Relaxed structures from a DFT study of MoCp(CO)(NO) adsorbed on Mo(110) precovered with 11.4 O per nm²

They can include metastable forms and reference structures, such as a clean host or a free molecule. Learned potentials proposed many of the starting structures, and made any amorphous part.

A slab (C6H5Mo101NO22), relaxed in rev-vdW-DF2 with the first 50 atoms held:
135
Lattice="13.6343 0 0 -4.5448 12.8545 0 0 0 25" pbc="T T F"
Mo 0 0 6
Mo 2.727 0 6
Mo 5.454 0 6
Mo 8.181 0 6
Mo 10.907 0 6
Mo -0.909 2.571 6
Mo 1.818 2.571 6
Mo 4.545 2.571 6
Mo 7.272 2.571 6
Mo 9.998 2.571 6
Mo -1.818 5.142 6
Mo 0.909 5.142 6
Mo 3.636 5.142 6
Mo 6.363 5.142 6
Mo 9.089 5.142 6
Mo -2.727 7.713 6
Mo 0 7.713 6
Mo 2.727 7.713 6
Mo 5.454 7.713 6
Mo 8.181 7.713 6
Mo -3.636 10.284 6
Mo -0.909 10.284 6
Mo 1.818 10.284 6
Mo 4.545 10.284 6
Mo 7.272 10.284 6
Mo 0.909 1.286 8.226
Mo 3.636 1.286 8.226
Mo 6.363 1.286 8.226
Mo 9.089 1.286 8.226
Mo 11.816 1.286 8.226
Mo 0 3.856 8.226
Mo 2.727 3.856 8.226
Mo 5.454 3.856 8.226
Mo 8.181 3.856 8.226
Mo 10.907 3.856 8.226
Mo -0.909 6.427 8.226
Mo 1.818 6.427 8.226
Mo 4.545 6.427 8.226
Mo 7.272 6.427 8.226
Mo 9.999 6.427 8.226
Mo -1.818 8.998 8.226
Mo 0.909 8.998 8.226
Mo 3.636 8.998 8.226
Mo 6.363 8.998 8.226
Mo 9.089 8.998 8.226
Mo -2.727 11.569 8.226
Mo 0 11.569 8.226
Mo 2.727 11.569 8.226
Mo 5.454 11.569 8.226
Mo 8.181 11.569 8.226
Mo 9.968 2.546 10.445
Mo 12.698 2.546 10.438
Mo 1.804 2.558 10.443
Mo 0.833 5.132 10.434
Mo 11.775 5.101 10.439
Mo 2.777 7.7 10.436
Mo 5.495 7.694 10.436
Mo -3.523 10.278 10.438
Mo 1.921 10.292 10.447
Mo 4.647 10.284 10.443
Mo 7.382 10.28 10.439
Mo 5.495 0.004 10.461
Mo 4.536 2.568 10.464
Mo 7.247 2.568 10.454
Mo 3.569 5.142 10.46
Mo 6.312 5.144 10.48
Mo 9.055 5.146 10.517
Mo -2.652 7.668 10.507
Mo 0.045 7.717 10.495
Mo 8.242 7.673 10.487
Mo -0.801 10.274 10.47
Mo -4.5 12.849 10.465
Mo -1.768 12.849 10.453
Mo 6.393 12.837 10.453
Mo 3.674 12.851 10.456
Mo 0.938 1.164 12.65
Mo 2.557 3.794 12.634
Mo 1.609 6.334 12.632
Mo 4.079 9.008 12.639
Mo 6.785 9.034 12.637
Mo 9.543 9.037 12.643
Mo 3.631 1.239 12.715
Mo 6.418 1.206 12.7
Mo 9.137 1.197 12.711
Mo 11.857 1.162 12.679
Mo -0.083 3.681 12.676
Mo 8.048 3.741 12.68
Mo 10.807 3.703 12.666
Mo 5.299 3.799 12.669
Mo 1.335 9.048 12.673
Mo -2.507 11.501 12.707
Mo 2.937 11.517 12.709
Mo 5.665 11.518 12.708
Mo 8.382 11.5 12.72
Mo 0.213 11.564 12.719
Mo -1.365 6.23 12.826
Mo 4.246 6.328 12.79
Mo 6.868 6.394 12.796
Mo -1.375 9.033 12.759
Mo 9.547 6.405 12.99
O 2.742 7.845 13.647
O 5.531 7.713 13.704
O -2.709 7.786 13.728
O 8.21 7.835 13.708
O 3.91 2.901 13.843
O 2.242 0.324 13.895
O 5 0.346 13.903
O 7.738 0.296 13.903
O 10.471 0.288 13.913
O 13.222 0.31 13.89
O 9.388 2.842 13.88
O 12.148 2.792 13.861
O 6.602 2.887 13.861
O 8.105 5.338 13.931
O 10.883 5.29 13.929
N 0.111 6.929 13.95
O 1.568 10.642 13.917
O 4.285 10.57 13.893
O 7.008 10.586 13.913
O 9.736 10.6 13.917
O -1.175 10.654 13.939
O 0.038 8.319 14.216
C 2.702 5.285 14.396
Mo 0.774 5.123 14.786
O 3.863 5.578 14.793
H 0.209 2.287 15.873
H 11.806 4.041 16.024
C 0.281 3.316 16.217
C -0.802 4.237 16.322
H 2.459 3.546 16.727
C 1.461 3.978 16.681
C -0.294 5.465 16.836
H -0.869 6.373 17.001
C 1.104 5.306 17.069
H 1.787 6.065 17.443

A slab (C6H5Mo101NO22), relaxed in rev-vdW-DF2 with the first 50 atoms held:
135
Lattice="13.6343 0 0 -4.5448 12.8545 0 0 0 25" pbc="T T F"
Mo 0 0 6
Mo 2.727 0 6
Mo 5.454 0 6
Mo 8.181 0 6
Mo 10.907 0 6
Mo -0.909 2.571 6
Mo 1.818 2.571 6
Mo 4.545 2.571 6
Mo 7.272 2.571 6
Mo 9.998 2.571 6
Mo -1.818 5.142 6
Mo 0.909 5.142 6
Mo 3.636 5.142 6
Mo 6.363 5.142 6
Mo 9.089 5.142 6
Mo -2.727 7.713 6
Mo 0 7.713 6
Mo 2.727 7.713 6
Mo 5.454 7.713 6
Mo 8.181 7.713 6
Mo -3.636 10.284 6
Mo -0.909 10.284 6
Mo 1.818 10.284 6
Mo 4.545 10.284 6
Mo 7.272 10.284 6
Mo 0.909 1.286 8.226
Mo 3.636 1.286 8.226
Mo 6.363 1.286 8.226
Mo 9.089 1.286 8.226
Mo 11.816 1.286 8.226
Mo 0 3.856 8.226
Mo 2.727 3.856 8.226
Mo 5.454 3.856 8.226
Mo 8.181 3.856 8.226
Mo 10.907 3.856 8.226
Mo -0.909 6.427 8.226
Mo 1.818 6.427 8.226
Mo 4.545 6.427 8.226
Mo 7.272 6.427 8.226
Mo 9.999 6.427 8.226
Mo -1.818 8.998 8.226
Mo 0.909 8.998 8.226
Mo 3.636 8.998 8.226
Mo 6.363 8.998 8.226
Mo 9.089 8.998 8.226
Mo -2.727 11.569 8.226
Mo 0 11.569 8.226
Mo 2.727 11.569 8.226
Mo 5.454 11.569 8.226
Mo 8.181 11.569 8.226
Mo 12.715 2.528 10.431
Mo 0.924 5.125 10.43
Mo 3.651 5.149 10.421
Mo 6.366 5.14 10.448
Mo 11.798 5.087 10.407
Mo 2.775 7.717 10.421
Mo 5.48 7.709 10.435
Mo 1.848 10.291 10.443
Mo 5.47 0.005 10.469
Mo 9.982 2.544 10.458
Mo 1.829 2.559 10.47
Mo 4.548 2.58 10.477
Mo 7.267 2.57 10.467
Mo 9.092 5.114 10.457
Mo -2.663 7.666 10.497
Mo 0.048 7.679 10.495
Mo 8.22 7.687 10.472
Mo -3.57 10.241 10.479
Mo -0.85 10.242 10.498
Mo 4.578 10.278 10.461
Mo 7.322 10.271 10.458
Mo -4.51 12.829 10.475
Mo -1.784 12.837 10.467
Mo 6.375 12.831 10.461
Mo 3.65 12.852 10.46
Mo -0.042 3.666 12.625
Mo 7.364 6.417 12.632
Mo 1.92 6.457 12.587
Mo 3.804 9.003 12.642
Mo 0.953 1.116 12.676
Mo 3.657 1.23 12.715
Mo 6.42 1.234 12.713
Mo 9.146 1.236 12.716
Mo 11.868 1.176 12.704
Mo 10.902 3.708 12.693
Mo 5.431 3.831 12.665
Mo 8.152 3.836 12.738
Mo 2.703 3.871 12.701
Mo -0.867 6.057 12.694
Mo 10.096 6.324 12.705
Mo 4.601 6.419 12.734
Mo 9.289 8.931 12.719
Mo 1.18 9.033 12.702
Mo 6.526 8.986 12.678
Mo -2.571 11.444 12.73
Mo 0.133 11.535 12.717
Mo 5.583 11.538 12.709
Mo 8.306 11.472 12.724
Mo 2.849 11.552 12.697
Mo -1.599 8.854 12.819
O 4.032 2.907 13.845
O 7.817 8.021 13.84
O 5.094 8.08 13.842
O 2.263 0.276 13.899
O 4.995 0.319 13.897
O 7.731 0.32 13.903
O 10.462 0.302 13.915
O 13.201 0.262 13.9
O 12.232 2.81 13.903
O 6.724 2.93 13.879
O 9.481 2.873 13.909
O 11.332 5.351 13.925
O 8.581 5.478 13.876
O 10.595 7.958 13.912
O -1.247 10.532 13.911
O 1.489 10.612 13.912
O 4.156 10.579 13.863
O 6.899 10.599 13.901
O 9.64 10.554 13.914
N 0.378 6.902 13.99
O 1.275 3.242 14.071
O 0.014 8.23 14.31
C 3.085 5.557 14.405
O 4.273 5.721 14.785
Mo 1.211 5.188 14.87
H -1.37 4.916 16.462
H 0.369 2.865 16.633
C -0.304 4.995 16.666
C 0.614 3.917 16.769
C 0.441 6.211 16.811
H 0.033 7.218 16.75
H 2.846 3.877 17.039
C 1.925 4.449 16.954
C 1.812 5.877 16.996
H 2.634 6.578 17.126

A slab (C6H5Mo101NO22), relaxed in rev-vdW-DF2 with the first 50 atoms held:
135
Lattice="13.6343 0 0 -4.5448 12.8545 0 0 0 25" pbc="T T F"
Mo 0 0 6
Mo 2.727 0 6
Mo 5.454 0 6
Mo 8.181 0 6
Mo 10.907 0 6
Mo -0.909 2.571 6
Mo 1.818 2.571 6
Mo 4.545 2.571 6
Mo 7.272 2.571 6
Mo 9.998 2.571 6
Mo -1.818 5.142 6
Mo 0.909 5.142 6
Mo 3.636 5.142 6
Mo 6.363 5.142 6
Mo 9.089 5.142 6
Mo -2.727 7.713 6
Mo 0 7.713 6
Mo 2.727 7.713 6
Mo 5.454 7.713 6
Mo 8.181 7.713 6
Mo -3.636 10.284 6
Mo -0.909 10.284 6
Mo 1.818 10.284 6
Mo 4.545 10.284 6
Mo 7.272 10.284 6
Mo 0.909 1.286 8.226
Mo 3.636 1.286 8.226
Mo 6.363 1.286 8.226
Mo 9.089 1.286 8.226
Mo 11.816 1.286 8.226
Mo 0 3.856 8.226
Mo 2.727 3.856 8.226
Mo 5.454 3.856 8.226
Mo 8.181 3.856 8.226
Mo 10.907 3.856 8.226
Mo -0.909 6.427 8.226
Mo 1.818 6.427 8.226
Mo 4.545 6.427 8.226
Mo 7.272 6.427 8.226
Mo 9.999 6.427 8.226
Mo -1.818 8.998 8.226
Mo 0.909 8.998 8.226
Mo 3.636 8.998 8.226
Mo 6.363 8.998 8.226
Mo 9.089 8.998 8.226
Mo -2.727 11.569 8.226
Mo 0 11.569 8.226
Mo 2.727 11.569 8.226
Mo 5.454 11.569 8.226
Mo 8.181 11.569 8.226
Mo 2.741 0.034 10.435
Mo 7.304 2.48 10.439
Mo 6.396 5.059 10.444
Mo -0.002 7.734 10.434
Mo 8.206 7.696 10.444
Mo 1.835 10.235 10.446
Mo 7.287 10.237 10.428
Mo 0.928 12.821 10.421
Mo 3.667 12.756 10.428
Mo 0 0.036 10.466
Mo 4.561 2.543 10.456
Mo 10.047 2.525 10.485
Mo 1.834 2.597 10.46
Mo 12.71 2.604 10.512
Mo 3.651 5.117 10.462
Mo 9.137 5.115 10.49
Mo -1.833 5.183 10.521
Mo 0.915 5.163 10.451
Mo 5.484 7.626 10.457
Mo 2.743 7.678 10.454
Mo 10.879 7.77 10.459
Mo 4.571 10.189 10.451
Mo -3.638 10.344 10.453
Mo -0.918 10.307 10.468
Mo 6.407 12.801 10.481
Mo 9.213 0.868 12.624
Mo 6.485 1.134 12.649
Mo 8.275 3.462 12.638
Mo 7.359 6.034 12.643
Mo -0.88 6.557 12.629
Mo 0.112 11.588 12.576
Mo 3.776 1.226 12.702
Mo 1.016 1.408 12.659
Mo 5.546 3.691 12.713
Mo 2.836 3.841 12.715
Mo 0.094 3.981 12.689
Mo 4.637 6.267 12.724
Mo 1.868 6.444 12.706
Mo 6.51 8.616 12.654
Mo 3.755 8.836 12.701
Mo 0.948 9.006 12.678
Mo -1.782 9.071 12.694
Mo 9.054 9.395 12.677
Mo 5.601 11.149 12.659
Mo 2.823 11.435 12.715
Mo -2.667 11.68 12.705
Mo 9.885 6.8 12.764
Mo 8.138 11.966 12.797
Mo 11.698 1.7 12.951
Mo 10.78 4.269 12.957
O 9.913 2.539 13.711
O 8.981 5.091 13.71
O 8.248 7.696 13.659
O 7.343 10.307 13.675
O 6.238 12.849 13.707
O 7.75 0.19 13.893
O 2.295 0.435 13.867
O 13.192 0.715 13.874
O 6.86 2.692 13.883
O 4.133 2.815 13.903
O 1.375 3.026 13.881
O 5.965 5.303 13.916
O 3.171 5.463 13.908
O 0.387 5.662 13.879
O 11.308 6.001 13.9
O 5.076 7.892 13.908
O 2.246 8.076 13.886
O 4.149 10.472 13.898
O 1.344 10.623 13.932
O 12.254 3.363 13.952
O -3.139 9.269 14.333
N -2.282 10.396 14.297
Mo -0.368 10.246 15.043
C -0.325 12.196 15.496
H -0.05 7.159 15.609
O 4.301 0.353 16.055
C -0.121 8.117 16.121
H 2.015 8.767 16.211
H -2.321 8.374 16.439
C 0.977 8.952 16.48
C -1.311 8.746 16.584
C -0.956 9.965 17.237
C 0.479 10.086 17.177
H 1.073 10.892 17.6
H -1.639 10.657 17.723

A slab (C6H5Mo101NO22), relaxed in rev-vdW-DF2 with the first 50 atoms held:
135
Lattice="13.6343 0 0 -4.5448 12.8545 0 0 0 25" pbc="T T F"
Mo 0 0 6
Mo 2.727 0 6
Mo 5.454 0 6
Mo 8.181 0 6
Mo 10.907 0 6
Mo -0.909 2.571 6
Mo 1.818 2.571 6
Mo 4.545 2.571 6
Mo 7.272 2.571 6
Mo 9.998 2.571 6
Mo -1.818 5.142 6
Mo 0.909 5.142 6
Mo 3.636 5.142 6
Mo 6.363 5.142 6
Mo 9.089 5.142 6
Mo -2.727 7.713 6
Mo 0 7.713 6
Mo 2.727 7.713 6
Mo 5.454 7.713 6
Mo 8.181 7.713 6
Mo -3.636 10.284 6
Mo -0.909 10.284 6
Mo 1.818 10.284 6
Mo 4.545 10.284 6
Mo 7.272 10.284 6
Mo 0.909 1.286 8.226
Mo 3.636 1.286 8.226
Mo 6.363 1.286 8.226
Mo 9.089 1.286 8.226
Mo 11.816 1.286 8.226
Mo 0 3.856 8.226
Mo 2.727 3.856 8.226
Mo 5.454 3.856 8.226
Mo 8.181 3.856 8.226
Mo 10.907 3.856 8.226
Mo -0.909 6.427 8.226
Mo 1.818 6.427 8.226
Mo 4.545 6.427 8.226
Mo 7.272 6.427 8.226
Mo 9.999 6.427 8.226
Mo -1.818 8.998 8.226
Mo 0.909 8.998 8.226
Mo 3.636 8.998 8.226
Mo 6.363 8.998 8.226
Mo 9.089 8.998 8.226
Mo -2.727 11.569 8.226
Mo 0 11.569 8.226
Mo 2.727 11.569 8.226
Mo 5.454 11.569 8.226
Mo 8.181 11.569 8.226
Mo 2.744 0.026 10.447
Mo 7.314 2.492 10.439
Mo 0.919 5.158 10.436
Mo 8.212 7.699 10.448
Mo 10.876 7.786 10.413
Mo 7.29 10.239 10.431
Mo 0.923 12.829 10.441
Mo 3.667 12.753 10.441
Mo 0.006 0.037 10.479
Mo 10.051 2.538 10.488
Mo 1.827 2.599 10.451
Mo 4.565 2.554 10.455
Mo 12.709 2.599 10.518
Mo 3.651 5.117 10.46
Mo 6.401 5.063 10.457
Mo 9.128 5.128 10.457
Mo -1.824 5.189 10.476
Mo 5.488 7.624 10.46
Mo -0.011 7.723 10.458
Mo 2.743 7.676 10.456
Mo 1.825 10.241 10.46
Mo 4.57 10.185 10.454
Mo -3.636 10.344 10.466
Mo -0.917 10.297 10.466
Mo 6.414 12.803 10.491
Mo 9.197 0.849 12.645
Mo 8.277 3.44 12.646
Mo -0.929 6.551 12.558
Mo 9.965 6.721 12.627
Mo 0.136 11.597 12.65
Mo 6.488 1.123 12.688
Mo 3.735 1.277 12.694
Mo 1.007 1.415 12.67
Mo 5.551 3.684 12.718
Mo 2.813 3.855 12.711
Mo 0.061 4 12.674
Mo 7.388 6.03 12.67
Mo 4.651 6.262 12.722
Mo 1.864 6.451 12.701
Mo 6.53 8.594 12.662
Mo 3.759 8.82 12.714
Mo -1.781 9.04 12.723
Mo 0.956 9.029 12.693
Mo 9.062 9.384 12.682
Mo 5.608 11.127 12.663
Mo 2.854 11.385 12.738
Mo -2.643 11.673 12.728
Mo 10.809 4.227 12.803
Mo 8.137 11.944 12.816
Mo 11.689 1.669 12.967
O 8.284 7.661 13.632
O 9.894 2.491 13.707
O 9.153 5.107 13.666
O 7.351 10.284 13.689
O 6.253 12.808 13.725
O 0.313 5.701 13.849
O 7.788 0.144 13.911
O 5.044 0.344 13.888
O 2.27 0.43 13.885
O 13.184 0.703 13.886
O 6.877 2.722 13.911
O 4.101 2.883 13.911
O 1.343 3.051 13.879
O 12.214 3.386 13.918
O 5.989 5.299 13.912
O 3.169 5.485 13.901
O 5.087 7.874 13.912
O 2.254 8.068 13.895
O 4.174 10.437 13.921
O 1.329 10.615 14.004
O -3.183 9.238 14.343
N -2.296 10.337 14.31
Mo -0.389 10.095 15.085
H 0.278 7.038 15.488
C -0.582 11.978 15.793
C 0.053 7.944 16.046
H -2.185 7.917 16.199
O 3.806 0.069 16.428
C -1.24 8.396 16.439
H 2.08 8.828 16.358
C 1.01 8.868 16.552
C -1.087 9.591 17.201
C 0.326 9.879 17.274
H -1.883 10.159 17.676
H 0.786 10.71 17.802

A slab (Mo100O20), relaxed in rev-vdW-DF2 with the first 50 atoms held:
120
Lattice="13.6343 0 0 -4.5448 12.8545 0 0 0 25" pbc="T T F"
Mo 0 0 6
Mo 2.727 0 6
Mo 5.454 0 6
Mo 8.181 0 6
Mo 10.907 0 6
Mo -0.909 2.571 6
Mo 1.818 2.571 6
Mo 4.545 2.571 6
Mo 7.272 2.571 6
Mo 9.998 2.571 6
Mo -1.818 5.142 6
Mo 0.909 5.142 6
Mo 3.636 5.142 6
Mo 6.363 5.142 6
Mo 9.089 5.142 6
Mo -2.727 7.713 6
Mo 0 7.713 6
Mo 2.727 7.713 6
Mo 5.454 7.713 6
Mo 8.181 7.713 6
Mo -3.636 10.284 6
Mo -0.909 10.284 6
Mo 1.818 10.284 6
Mo 4.545 10.284 6
Mo 7.272 10.284 6
Mo 0.909 1.286 8.226
Mo 3.636 1.286 8.226
Mo 6.363 1.286 8.226
Mo 9.089 1.286 8.226
Mo 11.816 1.286 8.226
Mo 0 3.856 8.226
Mo 2.727 3.856 8.226
Mo 5.454 3.856 8.226
Mo 8.181 3.856 8.226
Mo 10.907 3.856 8.226
Mo -0.909 6.427 8.226
Mo 1.818 6.427 8.226
Mo 4.545 6.427 8.226
Mo 7.272 6.427 8.226
Mo 9.999 6.427 8.226
Mo -1.818 8.998 8.226
Mo 0.909 8.998 8.226
Mo 3.636 8.998 8.226
Mo 6.363 8.998 8.226
Mo 9.089 8.998 8.226
Mo -2.727 11.569 8.226
Mo 0 11.569 8.226
Mo 2.727 11.569 8.226
Mo 5.454 11.569 8.226
Mo 8.181 11.569 8.226
Mo 0.932 5.133 10.432
Mo 3.66 5.122 10.404
Mo 6.379 5.127 10.442
Mo 0.04 7.684 10.424
Mo 2.753 7.681 10.442
Mo -0.894 2.563 10.467
Mo 1.842 2.566 10.476
Mo 4.565 2.573 10.482
Mo 7.284 2.566 10.467
Mo 10.002 2.563 10.469
Mo -1.8 5.13 10.459
Mo 9.103 5.125 10.463
Mo -2.682 7.68 10.471
Mo 5.465 7.685 10.458
Mo 8.2 7.687 10.474
Mo -3.591 10.252 10.471
Mo -0.863 10.251 10.466
Mo 1.843 10.262 10.465
Mo 4.561 10.267 10.47
Mo 7.297 10.265 10.465
Mo -4.516 12.837 10.47
Mo -1.788 12.841 10.472
Mo 0.932 12.847 10.471
Mo 3.649 12.846 10.47
Mo 6.38 12.843 10.465
Mo 1.878 6.39 12.542
Mo 0.01 3.744 12.642
Mo 4.599 6.422 12.641
Mo 7.372 6.42 12.646
Mo 0.966 1.173 12.717
Mo 3.681 1.193 12.713
Mo 6.419 1.235 12.715
Mo 9.151 1.247 12.719
Mo 11.873 1.192 12.719
Mo 2.692 3.838 12.671
Mo 8.16 3.846 12.739
Mo 10.931 3.759 12.706
Mo 5.409 3.859 12.669
Mo -0.771 6.303 12.657
Mo 10.112 6.346 12.713
Mo -1.615 8.865 12.704
Mo 1.08 8.921 12.655
Mo 9.253 8.936 12.704
Mo 3.776 8.997 12.66
Mo 6.493 8.988 12.704
Mo -2.591 11.464 12.704
Mo 0.125 11.495 12.716
Mo 2.838 11.542 12.715
Mo 5.573 11.539 12.716
Mo 8.302 11.49 12.714
O 1.33 2.877 13.849
O 4.02 2.918 13.833
O 5.057 7.969 13.835
O 2.28 0.248 13.899
O 5.007 0.28 13.895
O 7.737 0.321 13.903
O 10.466 0.31 13.911
O 13.198 0.264 13.903
O 12.277 2.847 13.872
O 6.721 2.938 13.867
O 9.507 2.892 13.898
O 11.509 5.431 13.852
O 8.624 5.492 13.875
O 7.806 8.027 13.853
O 10.614 7.982 13.865
O -1.248 10.482 13.866
O 1.464 10.467 13.863
O 4.153 10.573 13.878
O 6.889 10.603 13.904
O 9.634 10.556 13.887
